Relaxed structures: P63/mmc Tm(0001) on Fm-3m CsF(100)

5 cells of Tm(0001) on 3 of CsF(100), with [1-100] along [001]; the film is strained by +0.6% and −3.2% in the plane and +1.1% along its normal. The learned potential PET-MAD placed the film on the substrate, for up to three pairs of terminations. DFT then relaxed up to 6 Å on each side of the interface, with the rest of the substrate held and the rest of the film rigid, and the same atoms of each slab alone.

The interface (Cs21F21Tm25), relaxed in r2SCAN+rVV10:
67
Lattice="4.2077 4.2077 0 -8.4155 4.2077 0 0 0 48" pbc="T T F"
Cs -0.002 0.002 7.369
Cs -4.21 4.209 7.369
Cs -0.002 4.209 7.369
F -2.109 2.104 7.48
F 2.099 2.104 7.48
F -2.109 6.312 7.48
F -0.001 0.008 10.313
F -4.209 4.216 10.313
F -0.001 4.216 10.313
Cs -2.097 2.112 10.383
Cs 2.111 2.112 10.383
Cs -2.097 6.32 10.383
Cs 0 0 13.372
F -2.104 2.104 13.372
F 2.104 2.104 13.372
Cs -4.208 4.208 13.372
Cs 0 4.208 13.372
F -2.104 6.312 13.372
F 0 0 16.347
Cs -2.104 2.104 16.347
Cs 2.104 2.104 16.347
F -4.208 4.208 16.347
F 0 4.208 16.347
Cs -2.104 6.312 16.347
Cs 0 0 19.322
F -2.104 2.104 19.322
F 2.104 2.104 19.322
Cs -4.208 4.208 19.322
Cs 0 4.208 19.322
F -2.104 6.312 19.322
Cs -2.095 6.307 22.209
F -0.057 0.059 22.34
Cs -2.128 2.131 22.323
F 0.073 4.136 22.332
F -4.197 4.206 22.301
Cs -6.273 6.275 22.324
F -2.06 6.306 24.901
Cs -0.108 4.338 25.512
Cs -4.031 8.26 25.513
Cs -4.166 4.196 25.594
F -1.828 1.856 26.494
F 1.895 2.326 26.484
Tm -1.725 1.75 28.619
Tm 1.806 2.428 28.611
Tm -3.332 7.469 29.336
Tm -0.875 5.025 29.353
Tm -4.228 4.139 29.479
Tm 0.246 1.112 31.754
Tm 1.161 4.397 31.777
Tm -2.255 3.522 31.938
Tm -4.837 6.122 31.938
Tm -1.464 6.902 32.014
Tm -1.675 1.633 34.643
Tm 1.692 2.474 34.643
Tm -4.199 4.157 34.643
Tm -0.833 4.999 34.643
Tm -3.358 7.524 34.643
Tm 0.257 1.032 37.577
Tm -2.267 3.557 37.577
Tm 1.099 4.399 37.577
Tm -4.792 6.082 37.577
Tm -1.426 6.923 37.577
Tm -1.666 1.626 40.391
Tm 1.7 2.467 40.391
Tm -4.191 4.15 40.391
Tm -0.824 4.992 40.391
Tm -3.349 7.517 40.391

The strained slab of P63/mmc Tm(0001) alone (Tm25), relaxed in r2SCAN+rVV10:
25
Lattice="4.2077 4.2077 0 -8.4155 4.2077 0 0 0 25.6" pbc="T T F"
Tm -1.666 1.677 7.297
Tm 1.7 2.519 7.295
Tm -4.192 4.201 7.3
Tm -0.825 5.043 7.303
Tm -3.35 7.568 7.301
Tm 0.255 1.063 10.031
Tm -2.271 3.586 10.032
Tm 1.097 4.428 10.032
Tm -4.795 6.111 10.031
Tm -1.429 6.952 10.034
Tm -1.674 1.655 12.815
Tm 1.692 2.497 12.815
Tm -4.199 4.18 12.815
Tm -0.833 5.022 12.815
Tm -3.357 7.546 12.815
Tm 0.258 1.055 15.749
Tm -2.267 3.58 15.749
Tm 1.099 4.421 15.749
Tm -4.792 6.104 15.749
Tm -1.426 6.946 15.749
Tm -1.666 1.648 18.562
Tm 1.7 2.49 18.562
Tm -4.19 4.173 18.562
Tm -0.824 5.015 18.562
Tm -3.349 7.539 18.562
